Relaxed structures from a DFT study of the aqueous equilibrium [SiO2(OH)2]²⁻ + C3H6O3 ⇌ [SiO(C3H4O3)(OH)2]²⁻ + H2O; ligand, in any protonation state: L-lactate

They can include metastable forms and fragments. Learned potentials proposed many of the starting structures.

A dissolved species (3 C, 6 H, 6 O and 1 Si atoms, charge -2, singlet), relaxed in B3LYP-D4 in a continuum of water:
16
pbc="F F F"
Si 1.374 -1.455 -0.329
O 0.811 -0.024 0.334
C -0.509 0.495 0.238
C -0.787 1.339 1.478
C -0.756 1.281 -1.078
O 0.083 1.17 -2.022
O -1.811 1.962 -1.141
H -1.234 -0.341 0.209
H -0.099 2.199 1.52
H -1.819 1.715 1.479
H -0.638 0.728 2.381
O 1.236 -1.246 -1.973
O 2.804 -1.808 0.213
O 0.211 -2.627 -0.016
H 0.279 -3.042 0.855
H 0.854 -0.346 -2.149

A dissolved species (3 C, 8 H, 7 O and 1 Si atoms, charge -2, singlet), relaxed in B3LYP-D4 in a continuum of water:
19
pbc="F F F"
Si -1.375 -0.136 1.033
O -0.324 -0.298 -0.425
C 0.961 0.258 -0.575
C 1.913 -0.792 -1.146
C 0.941 1.571 -1.404
O 1.987 1.91 -2.017
O -0.124 2.26 -1.376
H 1.364 0.579 0.41
H 2.941 -0.411 -1.226
H 1.922 -1.675 -0.487
H 1.58 -1.112 -2.147
O -2.48 -1.162 0.243
O -0.196 -0.863 2.031
O -1.458 1.538 0.87
O -2.457 0.003 2.415
H -2.125 -1.448 -0.611
H 0.556 -1.214 1.534
H -1.018 1.843 0.038
H -2.609 -0.851 2.84

A dissolved species (3 C, 6 H, 6 O and 1 Si atoms, charge -2, singlet), relaxed in B3LYP-D4 in a continuum of water:
16
pbc="F F F"
Si -0.715 1.789 0.455
O -0.667 0.131 0.216
C 0.494 -0.685 0.282
C 0.061 -2.116 0.591
C 1.356 -0.625 -1.008
O 2.383 -1.35 -1.023
O 1.001 0.142 -1.951
H 1.153 -0.328 1.096
H -0.577 -2.507 -0.219
H -0.516 -2.135 1.528
H 0.931 -2.778 0.703
O -2.348 2.138 0.387
O -0.033 2.414 -0.934
O -0.086 2.301 1.799
H 0.346 1.668 -1.466
H -2.784 1.939 -0.455

A dissolved species (3 C, 6 H, 6 O and 1 Si atoms, charge -2, singlet), relaxed in B3LYP-D4 in a continuum of water:
16
pbc="F F F"
Si 1.283 -0.027 1.214
O -0.37 0.068 0.951
C -1.096 0.238 -0.257
C -0.456 1.256 -1.206
C -1.339 -1.096 -1.007
O -2.362 -1.148 -1.736
O -0.498 -2.036 -0.879
H -2.093 0.61 0.03
H -0.326 2.22 -0.693
H -1.101 1.412 -2.084
H 0.529 0.91 -1.556
O 2.082 1.325 1.158
O 1.807 -1.197 0.157
O 1.337 -0.75 2.729
H 1.019 -1.633 -0.269
H 1.584 -0.151 3.447

A dissolved species with 12 outer waters (3 C, 30 H, 18 O and 1 Si atoms, charge -2, singlet), relaxed in B3LYP-D4 in a continuum of water:
52
pbc="F F F"
Si -0.394 0.806 -0.102
O -0.666 -0.829 -0.106
C 0.289 -1.852 0.131
C -0.453 -3.148 0.451
C 1.238 -2.06 -1.067
O 2.234 -2.817 -0.859
O 0.998 -1.503 -2.169
H 0.927 -1.579 0.989
H -1.07 -3.457 -0.408
H -1.11 -2.988 1.318
H 0.253 -3.955 0.689
O -1.883 1.48 -0.371
O 0.553 1.12 -1.433
O 0.236 1.376 1.234
H 0.759 0.304 -1.94
H -2.322 1.24 -1.236
O -1.516 -1.491 -3.275
H -1.979 -2.248 -2.886
H -0.642 -1.471 -2.814
O -1.369 1.481 3.371
H -0.739 1.401 2.597
H -2.243 1.571 2.931
O -3.644 1.785 1.717
H -3.919 2.714 1.715
H -3.056 1.695 0.929
O 1.899 -5.588 -1.211
H 1.995 -4.619 -1.095
H 2.515 -5.804 -1.927
O -2.92 0.78 -2.727
H -3.854 0.529 -2.669
H -2.438 -0.061 -2.943
O 3.17 -3.5 1.633
H 2.789 -3.253 0.756
H 3.209 -4.468 1.614
O 2.635 0.545 2.025
H 3.078 1.338 2.358
H 1.736 0.865 1.723
O 0.445 4.037 1.546
H 0.059 4.166 2.44
H 0.415 3.047 1.418
O -0.752 4.026 4.116
H -1.032 3.094 3.909
H -1.576 4.535 4.142
O -1.538 4.319 -0.364
H -0.847 4.343 0.343
H -1.82 3.38 -0.361
O 4.075 -3.138 -2.867
H 4.82 -3.57 -2.424
H 3.405 -3.004 -2.152
O 0.145 3.666 -2.567
H -0.442 4.009 -1.858
H 0.345 2.754 -2.267

A dissolved species with 12 outer waters (3 C, 32 H, 19 O and 1 Si atoms, charge -2, singlet), relaxed in B3LYP-D4 in a continuum of water:
55
pbc="F F F"
Si -0.131 0.169 1.266
O 0.938 -0.399 -0.069
C 1.979 0.345 -0.657
C 3.17 -0.563 -0.967
C 1.498 1.096 -1.918
O 2.361 1.695 -2.614
O 0.253 1.103 -2.164
H 2.326 1.144 0.028
H 4.002 0.009 -1.4
H 3.522 -1.038 -0.04
H 2.879 -1.352 -1.677
O -1.181 -1.117 0.896
O 1.152 -0.061 2.368
O -0.485 1.616 0.483
O -1.116 0.688 2.628
H -1.136 -1.352 -0.061
H 1.941 -0.429 1.944
H -0.325 1.553 -0.481
H -0.896 0.238 3.454
O -3.861 -0.067 -1.635
H -4.585 -0.514 -2.096
H -3.975 -0.304 -0.678
O -1.051 2.156 -4.288
H -0.566 1.754 -3.52
H -1.297 1.404 -4.848
O 0.906 -2.26 4.079
H 0.277 -2.781 3.534
H 0.953 -1.402 3.6
O 1.393 -3.095 0.196
H 0.643 -3.404 0.74
H 1.22 -2.127 0.063
O 3.126 -3.052 2.405
H 2.46 -2.823 3.086
H 2.595 -3.078 1.577
O -1.333 -1.221 -1.887
H -0.725 -0.452 -1.954
H -2.235 -0.825 -1.896
O 1.565 3.154 -4.814
H 1.887 2.646 -4.03
H 0.614 2.921 -4.833
O -3.902 -0.778 0.998
H -4.022 0 1.587
H -2.927 -0.933 1.032
O -0.726 -3.468 2.133
H -1.515 -4.025 2.204
H -1.026 -2.617 1.723
O 4.697 2.698 -1.604
H 3.858 2.303 -1.947
H 4.615 3.644 -1.792
O -3.648 1.462 2.625
H -2.689 1.171 2.69
H -3.96 1.559 3.536
O -2.583 3.365 0.822
H -3.125 2.877 1.475
H -1.81 2.765 0.697
